Relaxed structures: P213 RuSi(110) on Fm-3m NaF(100)

2 cells of RuSi(110) on 6 of NaF(100), with [1-10] along [011]; the film is strained by +2.6% and −3.3% in the plane and −0.1% along its normal. The learned potential PET-MAD placed the film on the substrate, for up to three pairs of terminations. DFT then relaxed up to 6 Å on each side of the interface, with the rest of the substrate held and the rest of the film rigid, and the same atoms of each slab alone.

The interface (48 F, 48 Na, 56 Ru and 56 Si atoms), relaxed in r2SCAN+rVV10:
208
Lattice="6.4288 0 0 0 9.6432 0 0 0 53.76" pbc="T T F"
Na 1.608 1.605 6.544
Na 4.822 1.605 6.544
F 0.002 3.213 6.508
F 3.216 3.213 6.508
Na 1.608 4.819 6.544
Na 4.822 4.819 6.544
F 0.002 6.427 6.508
F 3.216 6.427 6.508
Na 1.608 8.033 6.544
Na 4.822 8.033 6.544
F 0.002 9.641 6.508
F 3.216 9.641 6.508
Na 0.006 0.003 8.818
Na 3.22 0.003 8.818
F 1.615 1.611 8.824
F 4.829 1.611 8.824
Na 0.006 3.217 8.818
Na 3.22 3.217 8.818
F 1.615 4.825 8.824
F 4.829 4.825 8.824
Na 0.006 6.432 8.818
Na 3.22 6.432 8.818
F 1.615 8.04 8.824
F 4.829 8.04 8.824
F 0 0 11.113
F 3.214 0 11.113
Na 1.607 1.607 11.113
Na 4.822 1.607 11.113
F 0 3.214 11.113
F 3.214 3.214 11.113
Na 1.607 4.822 11.113
Na 4.822 4.822 11.113
F 0 6.429 11.113
F 3.214 6.429 11.113
Na 1.607 8.036 11.113
Na 4.822 8.036 11.113
Na 0 0 13.386
Na 3.214 0 13.386
F 1.607 1.607 13.386
F 4.822 1.607 13.386
Na 0 3.214 13.386
Na 3.214 3.214 13.386
F 1.607 4.822 13.386
F 4.822 4.822 13.386
Na 0 6.429 13.386
Na 3.214 6.429 13.386
F 1.607 8.036 13.386
F 4.822 8.036 13.386
F 0 0 15.659
F 3.214 0 15.659
Na 1.607 1.607 15.659
Na 4.822 1.607 15.659
F 0 3.214 15.659
F 3.214 3.214 15.659
Na 1.607 4.822 15.659
Na 4.822 4.822 15.659
F 0 6.429 15.659
F 3.214 6.429 15.659
Na 1.607 8.036 15.659
Na 4.822 8.036 15.659
Na 3.206 0.029 17.936
Na 6.425 0.027 17.935
F 1.6 1.649 17.924
F 4.817 1.643 17.942
F 1.601 4.85 17.93
F 1.602 8.05 17.944
F 4.815 8.052 17.935
Na 3.216 3.243 17.952
Na 6.415 3.245 17.951
F 4.815 4.854 17.964
Na 3.212 6.456 17.954
Na 6.42 6.457 17.955
F 6.423 0.047 20.183
F 3.197 0.058 20.183
Na 1.582 1.668 20.185
Na 4.825 1.664 20.232
Na 1.59 4.871 20.152
Na 1.595 8.095 20.239
Na 4.811 8.1 20.2
F 0.003 3.311 20.273
F 3.186 3.305 20.274
Na 4.817 4.87 20.283
F 0.01 6.456 20.294
F 3.181 6.452 20.289
F 1.56 1.735 22.348
F 4.81 8.195 22.403
Na 3.181 0.091 22.488
Na 6.422 0.077 22.524
F 4.812 1.617 22.453
F 4.799 4.901 22.531
F 1.596 8.083 22.479
Na 3.276 3.146 22.62
Na 3.317 6.647 22.618
Na 6.298 6.651 22.646
Na 6.308 3.152 22.816
F 1.579 5.361 23.418
Si 1.569 4.832 25.041
Si 1.651 0.501 25.174
Ru 2.336 2.778 25.705
Si 4.176 4.255 25.663
Ru 2.35 7.85 25.691
Si 4.263 9.103 25.674
Ru 4.755 1.76 26.389
Ru 4.723 6.622 26.358
Ru 6.337 4.198 26.497
Ru 6.414 9.059 26.554
Si 0.511 6.739 27.024
Si 0.533 1.915 27.148
Ru 2.414 5.332 27.204
Ru 2.452 0.467 27.374
Si 3.192 2.7 27.897
Si 3.157 7.557 27.858
Si 4.804 5.145 28.248
Si 4.826 0.315 28.271
Si 0.948 4.365 28.834
Ru 5.552 2.86 28.932
Ru 5.554 7.673 28.918
Si 0.959 9.143 28.922
Ru 1.61 1.722 29.729
Ru 1.606 6.55 29.694
Ru 3.151 4.146 29.757
Ru 3.179 8.94 29.801
Ru 5.651 0.461 30.529
Ru 5.651 5.283 30.529
Si 3.791 1.91 30.574
Si 3.791 6.732 30.574
Si 6.404 2.708 31.154
Si 6.404 7.53 31.154
Si 1.571 0.296 31.61
Si 1.571 5.117 31.61
Ru 2.337 2.874 32.231
Si 4.197 4.332 32.188
Ru 2.337 7.696 32.231
Si 4.197 9.154 32.188
Ru 4.828 1.718 33.004
Ru 4.828 6.539 33.004
Ru 6.372 4.127 33.083
Ru 6.372 8.949 33.083
Ru 2.437 0.461 33.85
Si 0.577 1.91 33.895
Ru 2.437 5.283 33.85
Si 0.577 6.732 33.895
Si 3.19 2.708 34.475
Si 3.19 7.53 34.475
Si 4.786 0.296 34.931
Si 4.786 5.117 34.931
Si 0.983 4.332 35.509
Si 0.983 9.154 35.509
Ru 5.552 2.874 35.552
Ru 5.552 7.696 35.552
Ru 1.613 1.718 36.325
Ru 1.613 6.539 36.325
Ru 3.158 4.127 36.404
Ru 3.158 8.949 36.404
Ru 5.651 0.461 37.171
Si 3.791 1.91 37.216
Ru 5.651 5.283 37.171
Si 3.791 6.732 37.216
Si 6.404 2.708 37.796
Si 6.404 7.53 37.796
Si 1.571 0.296 38.252
Si 1.571 5.117 38.252
Si 4.197 4.332 38.83
Si 4.197 9.154 38.83
Ru 2.337 2.874 38.873
Ru 2.337 7.696 38.873
Ru 4.828 1.718 39.646
Ru 4.828 6.539 39.646
Ru 6.372 4.127 39.725
Ru 6.372 8.949 39.725
Ru 2.437 0.461 40.492
Si 0.577 1.91 40.537
Ru 2.437 5.283 40.492
Si 0.577 6.732 40.537
Si 3.19 2.708 41.117
Si 3.19 7.53 41.117
Si 4.786 0.296 41.573
Si 4.786 5.117 41.573
Ru 5.552 2.874 42.194
Si 0.983 4.332 42.151
Ru 5.552 7.696 42.194
Si 0.983 9.154 42.151
Ru 1.611 1.73 42.944
Ru 1.611 6.552 42.944
Ru 3.166 4.137 43.031
Ru 3.166 8.959 43.031
Ru 5.656 0.443 43.806
Si 3.818 1.925 43.843
Ru 5.656 5.264 43.806
Si 3.818 6.747 43.843
Si 6.358 2.745 44.447
Si 6.358 7.567 44.447
Si 1.62 0.325 44.865
Si 1.62 5.147 44.865
Ru 2.276 2.893 45.407
Ru 2.276 7.715 45.407
Si 4.248 4.334 45.611
Si 4.248 9.155 45.611
Ru 4.79 1.837 46.201
Ru 4.79 6.659 46.201
Ru 0.032 4.207 46.368
Ru 0.032 9.029 46.368
Si 0.583 1.825 46.962
Si 0.583 6.647 46.962
Ru 2.521 0.428 47.079
Ru 2.521 5.249 47.079
Si 3.077 2.819 47.615
Si 3.077 7.641 47.615

The strained slab of P213 RuSi(110) alone (56 Ru and 56 Si atoms), relaxed in r2SCAN+rVV10:
112
Lattice="6.4288 0 0 0 9.6432 0 0 0 35.84" pbc="T T F"
Si 1.672 0.626 6.635
Si 1.672 5.447 6.635
Ru 2.242 3.059 7.225
Si 4.157 4.458 7.235
Ru 2.242 7.881 7.225
Si 4.157 9.28 7.235
Ru 4.707 1.989 7.918
Ru 4.707 6.81 7.918
Ru 6.362 4.445 8.094
Ru 6.362 9.267 8.094
Si 0.489 2.097 8.646
Si 0.489 6.919 8.646
Ru 2.425 0.676 8.893
Ru 2.425 5.497 8.893
Si 3.115 2.941 9.406
Si 3.115 7.763 9.406
Si 4.776 0.522 9.808
Si 4.776 5.343 9.808
Si 0.914 4.537 10.447
Si 0.914 9.359 10.447
Ru 5.511 3.057 10.468
Ru 5.511 7.879 10.468
Ru 1.564 1.923 11.274
Ru 3.129 4.325 11.35
Ru 1.564 6.745 11.274
Ru 3.129 9.146 11.35
Ru 5.607 0.659 12.087
Si 3.747 2.107 12.131
Ru 5.607 5.48 12.087
Si 3.747 6.929 12.131
Si 6.361 2.906 12.711
Si 6.361 7.727 12.711
Si 1.528 0.493 13.167
Si 1.528 5.315 13.167
Si 4.154 4.529 13.745
Si 4.154 9.351 13.745
Ru 2.294 3.072 13.788
Ru 2.294 7.893 13.788
Ru 4.784 1.915 14.562
Ru 6.329 4.325 14.64
Ru 4.784 6.737 14.562
Ru 6.329 9.146 14.64
Ru 2.393 0.659 15.408
Ru 2.393 5.48 15.408
Si 0.533 2.107 15.452
Si 0.533 6.929 15.452
Si 3.146 2.906 16.032
Si 3.146 7.727 16.032
Si 4.742 0.493 16.488
Si 4.742 5.315 16.488
Ru 5.508 3.072 17.109
Si 0.939 4.529 17.066
Ru 5.508 7.893 17.109
Si 0.939 9.351 17.066
Ru 1.57 1.915 17.882
Ru 1.57 6.737 17.882
Ru 3.114 4.325 17.961
Ru 3.114 9.146 17.961
Ru 5.607 0.659 18.728
Ru 5.607 5.48 18.728
Si 3.747 2.107 18.773
Si 3.747 6.929 18.773
Si 6.361 2.906 19.353
Si 6.361 7.727 19.353
Si 1.528 0.493 19.809
Si 1.528 5.315 19.809
Ru 2.294 3.072 20.43
Si 4.154 4.529 20.387
Ru 2.294 7.893 20.43
Si 4.154 9.351 20.387
Ru 4.784 1.915 21.203
Ru 4.784 6.737 21.203
Ru 6.329 4.325 21.282
Ru 6.329 9.146 21.282
Ru 2.393 0.659 22.049
Ru 2.393 5.48 22.049
Si 0.533 2.107 22.094
Si 0.533 6.929 22.094
Si 3.146 2.906 22.674
Si 3.146 7.727 22.674
Si 4.742 0.493 23.13
Si 4.742 5.315 23.13
Si 0.939 4.529 23.708
Si 0.939 9.351 23.708
Ru 5.508 3.072 23.751
Ru 5.508 7.893 23.751
Ru 1.568 1.927 24.502
Ru 1.568 6.749 24.502
Ru 3.123 4.334 24.588
Ru 3.123 9.156 24.588
Ru 5.613 0.64 25.363
Si 3.775 2.123 25.401
Ru 5.613 5.462 25.363
Si 3.775 6.944 25.401
Si 6.314 2.943 26.004
Si 6.314 7.764 26.004
Si 1.577 0.523 26.422
Si 1.577 5.344 26.422
Ru 2.233 3.091 26.964
Ru 2.233 7.912 26.964
Si 4.204 4.531 27.169
Si 4.204 9.353 27.169
Ru 4.747 2.035 27.759
Ru 4.747 6.856 27.759
Ru 6.417 4.405 27.925
Ru 6.417 9.226 27.925
Si 0.54 2.023 28.519
Si 0.54 6.844 28.519
Ru 2.478 0.625 28.636
Ru 2.478 5.447 28.636
Si 3.034 3.017 29.172
Si 3.034 7.838 29.172
